Relaxed structures: WC on BeTe(001)

The contact is strained to fit the semiconductor's face, in one or more orientations, and the learned potential PET-MAD chose the terminations. DFT then relaxed each cell, with the semiconductor's middle held.

A periodic cell with two interfaces (Be31C40Te32W40), relaxed in r2SCAN:
143
Lattice="8.0047 0 0 0 8.0047 0 -1.0112 -0.9998 35.8241" pbc="T T T"
Te 0 2.001 0
Te 4.002 2.001 0
Te 0 6.003 0
Te 4.002 6.003 0
Be 2.001 2.001 1.415
Be 6.003 2.001 1.415
Be 2.001 6.003 1.415
Be 6.003 6.003 1.415
Te 2.001 0 2.83
Te 6.003 0 2.83
Te 2.001 4.002 2.83
Te 6.003 4.002 2.83
Be 0 0 4.245
Be 4.002 0 4.245
Be 0 4.002 4.245
Be 4.002 4.002 4.245
Te -0.002 2 5.66
Te 4.001 1.997 5.669
Te 0.001 6.005 5.66
Te 4.003 6.007 5.669
Be 1.988 1.918 7.067
Be 6.013 1.919 7.066
Be 1.991 6.083 7.067
Be 6.016 6.084 7.067
Te 1.997 3.998 8.463
Te 6.006 4.003 8.463
Te 2.111 -0.003 8.553
Te 5.892 0 8.552
Be -0.001 -0.001 9.523
Be -0.001 4 9.794
Be 4.002 4 9.79
Te 0.009 1.995 11.354
Te 4.019 2.05 11.395
Te -0.013 6.005 11.353
Te 3.981 5.95 11.393
W 1.996 2.005 13.433
W 6.003 2.007 13.439
W 1.998 5.995 13.438
W 6.004 5.999 13.433
W -0.003 -0.001 13.495
W 4 -0.001 13.466
W -0.001 4.001 13.473
W 4 4.001 13.459
C 2.004 -0.002 14.272
C 5.995 -0.001 14.272
C 0 1.999 14.31
C 3.999 1.991 14.31
C 2.002 4 14.28
C 5.998 4.002 14.278
C -0.003 6.003 14.31
C 4.003 6.011 14.31
W 1.003 0.992 15.976
W 5.004 0.993 15.973
W 2.995 3.006 15.978
W 6.996 3.008 15.977
W 1.006 4.994 15.978
W 5.006 4.997 15.977
W 2.996 7.01 15.974
W 6.997 7.01 15.977
C 2.998 1.001 16.83
C 7.001 1.002 16.83
C 0.997 2.999 16.828
C 5 2.999 16.828
C 3.002 5.003 16.827
C 7.004 5.003 16.828
C 0.999 7 16.83
C 5.002 7.001 16.83
W -0.002 -0.001 18.519
W 4 -0.001 18.519
W 2 2 18.518
W 6.002 2 18.518
W -0.002 4.001 18.518
W 4 4.001 18.518
W 2 6.003 18.518
W 6.002 6.003 18.518
C 1.997 0.001 19.367
C 5.999 0.001 19.367
C 0 1.998 19.369
C 4.002 1.998 19.368
C 1.997 4.003 19.368
C 5.999 4.003 19.368
C 0.001 6.001 19.369
C 4.004 6.001 19.368
W 0.998 0.999 21.064
W 5.001 0.999 21.064
W 3 3.001 21.061
W 7.002 3.001 21.061
W 0.999 5.002 21.065
W 5.001 5.002 21.065
W 3 7.003 21.061
W 7.003 7.003 21.061
C 3 1 21.913
C 7.002 1 21.913
C 0.999 3 21.921
C 5.002 3.001 21.921
C 2.999 5.002 21.913
C 7.002 5.002 21.913
C 0.999 7.003 21.921
C 5.001 7.003 21.921
W -0.021 -0.012 23.611
W 3.982 -0.012 23.611
W 2.019 2.011 23.611
W 6.021 2.011 23.61
W -0.021 3.99 23.611
W 3.981 3.991 23.611
W 2.019 6.013 23.611
W 6.021 6.013 23.611
C 1.962 0.076 24.375
C 5.964 0.076 24.375
C 0.035 1.925 24.375
C 4.038 1.925 24.375
C 1.962 4.078 24.375
C 5.964 4.078 24.375
C 0.035 5.927 24.375
C 4.038 5.927 24.375
Be 0.996 1.003 25.755
Be 4.999 1.003 25.755
Be 0.996 5.005 25.755
Be 4.999 5.005 25.755
Te 0.995 3.004 27.312
Te 4.997 3.004 27.312
Te 0.995 7.006 27.312
Te 4.997 7.006 27.312
Be 2.995 3.004 28.738
Be 6.998 3.004 28.738
Be 2.995 7.006 28.738
Be 6.998 7.006 28.738
Te 2.992 1.002 30.163
Te 6.995 1.002 30.163
Te 2.992 5.004 30.163
Te 6.995 5.004 30.163
Be 0.99 1.001 31.579
Be 4.992 1.001 31.579
Be 0.99 5.004 31.579
Be 4.992 5.004 31.579
Te 0.99 3.003 32.994
Te 4.992 3.003 32.994
Te 0.99 7.005 32.994
Te 4.992 7.005 32.994
Be 2.991 3.003 34.409
Be 6.994 3.003 34.409
Be 2.991 7.005 34.409
Be 6.994 7.005 34.409

A periodic cell with two interfaces (Be40C50Te40W50), relaxed in r2SCAN:
180
Lattice="4.0024 8.0047 0 -8.0047 4.0024 0 4.0196 -1.3554 36.4318" pbc="T T T"
Te -4.002 2.001 0
Te 0 2.001 0
Te -4.002 6.003 0
Te 0 6.003 0
Te -4.002 10.006 0
Be -2.001 2.001 1.415
Be -6.003 6.003 1.415
Be -2.001 6.004 1.415
Be 2.001 6.003 1.415
Be -2.001 10.006 1.415
Te -6.003 4.002 2.83
Te -2.001 4.002 2.83
Te 2.001 4.002 2.83
Te -2.001 8.005 2.83
Te 2.001 8.005 2.83
Be -4.002 4.002 4.245
Be 0 4.002 4.245
Be -4.002 8.005 4.245
Be 0 8.005 4.245
Be 4.002 8.005 4.245
Te -3.972 5.986 5.638
Te -4.006 10.014 5.636
Te -0.01 2.008 5.664
Te -0.018 6.001 5.663
Te 0.03 10.01 5.67
Be -5.974 5.913 7.006
Be 2.001 6.091 7.042
Be -2 5.948 7.13
Be -1.998 10.035 7.055
Be -1.981 2 7.169
Te 2.068 3.987 8.402
Te -1.999 8.004 8.432
Te -5.87 4.008 8.463
Te 1.871 7.982 8.542
Te -2.016 4.002 8.673
Be 4.029 8.034 9.511
Be 0.092 3.789 9.684
Be -3.952 8.32 9.694
Te 0.061 1.797 11.199
Te 4.236 6.342 11.235
Te -4.27 6.21 11.715
Te 1.058 5.348 11.787
Te -0.935 8.584 11.775
Be -1.985 2.962 12.354
W 2.041 0.991 13.71
W 2.843 6.548 13.732
W -2.348 10.146 13.714
W -0.786 1.408 13.801
W 2.438 3.783 13.761
W -0.371 4.169 13.831
W -3.164 4.559 13.779
W 0.048 6.98 13.808
W -2.74 7.373 13.777
W 0.446 9.804 13.825
C 4.452 7.773 14.508
C 0.854 2.57 14.597
C -1.966 2.994 14.641
C -4.788 3.393 14.581
C 4.051 4.968 14.583
C -1.558 5.786 14.612
C -4.376 6.194 14.629
C 1.647 8.16 14.594
C 1.268 5.381 14.658
C -1.173 8.569 14.659
W 0.641 1.171 16.28
W -2.158 1.573 16.322
W 3.842 3.578 16.295
W 1.047 3.974 16.31
W -1.763 4.38 16.321
W -4.569 4.775 16.293
W 4.247 6.377 16.27
W 1.447 6.78 16.313
W -1.362 7.178 16.317
W -0.964 9.985 16.305
C 1.838 -0.426 17.143
C 2.241 2.371 17.154
C -0.554 2.773 17.165
C -3.367 3.181 17.168
C 2.65 5.179 17.159
C -0.158 5.572 17.172
C -2.967 5.979 17.164
C 3.048 7.976 17.151
C 0.238 8.381 17.171
C -2.562 8.787 17.159
W 2.042 0.974 18.835
W -0.757 1.374 18.843
W 2.445 3.777 18.842
W -3.161 4.577 18.848
W 2.844 6.579 18.842
W -2.76 7.379 18.847
W -2.362 10.181 18.838
W -0.355 4.176 18.854
W 0.041 6.978 18.854
W 0.441 9.781 18.851
C 0.849 2.576 19.696
C -1.956 2.975 19.699
C -4.766 3.377 19.693
C 4.044 4.979 19.693
C 1.245 5.379 19.706
C -1.559 5.779 19.707
C -4.36 6.179 19.693
C 4.443 7.777 19.689
C 1.642 8.178 19.702
C -1.162 8.577 19.707
W 0.647 1.178 21.373
W -2.161 1.575 21.379
W 3.845 3.575 21.381
W 1.046 3.98 21.394
W -1.751 4.378 21.392
W -4.564 4.774 21.376
W 4.244 6.379 21.379
W 1.433 6.782 21.403
W -1.359 7.176 21.405
W -0.964 9.974 21.384
C 1.831 -0.428 22.224
C 2.257 2.374 22.238
C -0.546 2.783 22.233
C -3.358 3.173 22.206
C 2.649 5.181 22.228
C -2.965 5.974 22.248
C 3.039 7.983 22.23
C -2.566 8.783 22.248
C -0.157 5.58 22.285
C 0.236 8.369 22.275
W 2.045 0.945 23.914
W -0.718 1.406 23.888
W 2.468 3.781 23.908
W -3.161 4.54 23.891
W 5.619 6.2 23.949
W 2.845 6.601 23.896
W -2.776 7.399 23.913
W 0.421 9.784 23.916
W -0.341 4.181 23.976
W 0.04 6.975 24.008
C -4.77 3.359 24.519
C -1.963 2.934 24.605
C 0.925 2.566 24.688
C 1.289 5.371 24.714
C -1.606 5.755 24.684
C 4.381 7.789 24.736
C -1.223 8.587 24.729
C 1.706 8.267 24.835
C 3.669 2.14 24.873
C 4.04 4.979 24.907
Be -2.144 1.772 25.93
Be 2.23 2.428 25.922
Be -2.853 5.968 25.949
Be 2.546 5.178 26.009
Be 3.041 7.872 25.983
Be 5.592 4.759 26.148
Te 6.01 6.662 27.807
Te 2.207 6.626 27.926
Te -2.002 2.816 27.997
Te -2.128 6.857 27.955
Te 2.014 2.632 28.15
Be 0.046 6.68 29.236
Be -4.026 2.599 29.281
Be -0.056 2.647 29.382
Be 4.149 6.612 29.362
Be 4.007 2.667 29.47
Te 0.008 4.694 30.736
Te 0.018 8.627 30.734
Te 0.025 0.628 30.779
Te 4.013 0.606 30.777
Te 4.026 4.665 30.835
Be 2.018 0.646 32.187
Be -1.984 4.648 32.187
Be 2.018 4.648 32.187
Be 6.021 4.648 32.187
Be 2.018 8.651 32.187
Te -1.984 2.647 33.602
Te 2.018 2.647 33.602
Te -1.984 6.649 33.602
Te 2.018 6.649 33.602
Te 6.021 6.649 33.602
Be -3.985 2.647 35.017
Be 0.017 2.647 35.017
Be 4.02 2.647 35.017
Be 0.017 6.649 35.017
Be 4.02 6.649 35.017

A periodic cell with two interfaces (Be40C50Te39W50), relaxed in r2SCAN:
179
Lattice="4.0024 8.0047 0 -8.0047 4.0024 0 -0.6182 -3.9322 36.0975" pbc="T T T"
Te -4.002 2.001 0
Te 0 2.001 0
Te -4.002 6.003 0
Te 0 6.003 0
Te -4.002 10.006 0
Be -2.001 2.001 1.415
Be -6.003 6.003 1.415
Be -2.001 6.004 1.415
Be 2.001 6.003 1.415
Be -2.001 10.006 1.415
Te -6.003 4.002 2.83
Te -2.001 4.002 2.83
Te 2.001 4.002 2.83
Te -2.001 8.005 2.83
Te 2.001 8.005 2.83
Be 0 0 4.245
Be -4.002 4.002 4.245
Be 0 4.002 4.245
Be -4.002 8.005 4.245
Be 0 8.005 4.245
Te -4.032 2.007 5.643
Te 0.019 2 5.64
Te -0.02 6.004 5.64
Te -3.973 9.999 5.643
Te -4.002 6.003 5.669
Be -2.008 2.098 6.989
Be 2.007 5.907 6.989
Be -6.005 5.984 7.123
Be -2 6.023 7.123
Be -2.002 10.006 7.144
Te 2 8.005 8.323
Te -2.117 3.989 8.476
Te 2.119 4.016 8.476
Te -5.937 3.989 8.587
Te -2.07 8.019 8.587
Be 0.001 4.003 9.498
Be -0.024 0.157 9.621
Be 0.021 7.849 9.62
Te 0.115 2.155 11.142
Te -0.116 5.85 11.143
Te -3.426 1.652 11.515
Te 3.424 6.357 11.516
W -1.627 2.774 13.477
W 1.625 5.234 13.478
W -2.002 0.002 13.557
W 1.266 2.378 13.555
W -4.42 3.224 13.579
W -7.187 3.599 13.592
W -1.268 5.63 13.555
W -4.003 6.005 13.615
W -0.819 8.413 13.592
W -3.586 8.788 13.579
C -0.001 4.004 14.297
C -0.409 1.191 14.361
C -3.195 1.604 14.435
C -6.004 2.004 14.408
C -2.802 4.373 14.377
C -5.606 4.804 14.408
C 3.194 6.405 14.434
C 0.406 6.818 14.358
C -2.4 7.206 14.406
C -5.205 7.637 14.376
W 0.999 1.004 16.084
W -1.798 1.406 16.069
W -4.602 1.806 16.087
W -7.406 2.202 16.085
W 1.398 3.808 16.05
W -1.401 4.2 16.052
W -4.202 4.607 16.092
W 1.797 6.604 16.067
W -1.001 7.005 16.082
W -3.805 7.404 16.09
C -0.603 -0.198 16.94
C -3.401 0.204 16.939
C -0.202 2.607 16.921
C -2.999 3.004 16.939
C -5.805 3.408 16.946
C 2.997 5.004 16.935
C 0.2 5.401 16.918
C -2.598 5.8 16.937
C -5.41 6.211 16.937
C -2.201 8.603 16.944
W -2.001 0.004 18.621
W -4.801 0.405 18.625
W 1.198 2.402 18.614
W -1.603 2.801 18.618
W -4.405 3.2 18.628
W -7.206 3.606 18.627
W 1.6 5.206 18.609
W -1.201 5.604 18.61
W -4.004 6.004 18.62
W -3.602 8.811 18.621
C -0.8 -1.595 19.477
C -0.403 1.204 19.486
C -3.201 1.602 19.488
C -6.003 2.004 19.485
C -0.002 4.003 19.459
C -2.806 4.402 19.466
C -5.609 4.805 19.477
C 0.401 6.806 19.468
C -2.399 7.206 19.464
C -5.205 7.609 19.46
W 1.4 3.806 21.135
W -1.407 4.203 21.142
W -3.801 7.408 21.141
W 0.996 1 21.174
W -1.803 1.404 21.181
W -4.602 1.799 21.185
W -7.398 2.205 21.168
W -4.211 4.6 21.159
W 1.806 6.615 21.157
W -0.997 7.012 21.153
C -3.402 0.194 22.048
C -6.189 0.594 22.024
C -0.211 2.607 22.022
C -3.015 3.006 22.035
C -5.805 3.401 22.042
C 3.017 5.008 21.994
C 0.202 5.406 21.966
C -2.611 5.804 21.973
C -5.412 6.208 21.991
C -0.6 -0.203 22.06
W 1.609 5.181 23.633
W -1.199 5.595 23.636
W -1.995 -0.021 23.743
W 1.193 2.429 23.687
W -1.599 2.837 23.71
W -7.212 3.578 23.734
W -4.022 5.997 23.658
W -3.588 8.756 23.681
W -4.803 0.381 23.758
W -4.404 3.204 23.75
C 0.004 4.051 24.433
C -2.837 4.472 24.4
C -2.407 7.139 24.424
C -5.189 7.618 24.442
C -3.151 1.601 24.463
C -6.024 1.985 24.475
C -5.706 4.838 24.458
C 0.434 6.723 24.597
C -0.429 1.244 24.699
C -0.763 -1.697 24.796
Be 2.837 4.75 25.741
Be 0.224 5.226 25.688
Be -2.225 -1.298 25.784
Be 1.031 1.093 25.764
Be -1.957 1.474 25.825
Be -2.516 5.833 25.788
Be -7.058 2.02 25.943
Te -2.508 3.981 27.511
Te -2.735 7.97 27.506
Te 1.343 3.877 27.561
Te -2.526 0.074 27.716
Te -6.671 3.811 27.68
Be -4.517 4.013 28.945
Be -4.694 0.09 28.959
Be -4.636 8.039 29.039
Be -0.589 0.024 29.137
Be -0.659 4.102 29.051
Te -4.613 2.056 30.41
Te -4.628 6.02 30.401
Te -0.627 6.105 30.415
Te -0.625 -1.985 30.477
Te -0.6 2.08 30.456
Be -2.619 -1.931 31.852
Be -6.622 2.071 31.852
Be -2.619 2.071 31.852
Be 1.383 2.071 31.852
Be -2.619 6.074 31.852
Te -6.622 0.07 33.267
Te -2.619 0.07 33.267
Te -6.622 4.072 33.267
Te -2.619 4.072 33.267
Te 1.383 4.072 33.267
Be -4.621 0.07 34.683
Be -0.618 0.07 34.683
Be -4.621 4.072 34.683
Be -0.618 4.072 34.683
Be -4.621 8.075 34.683
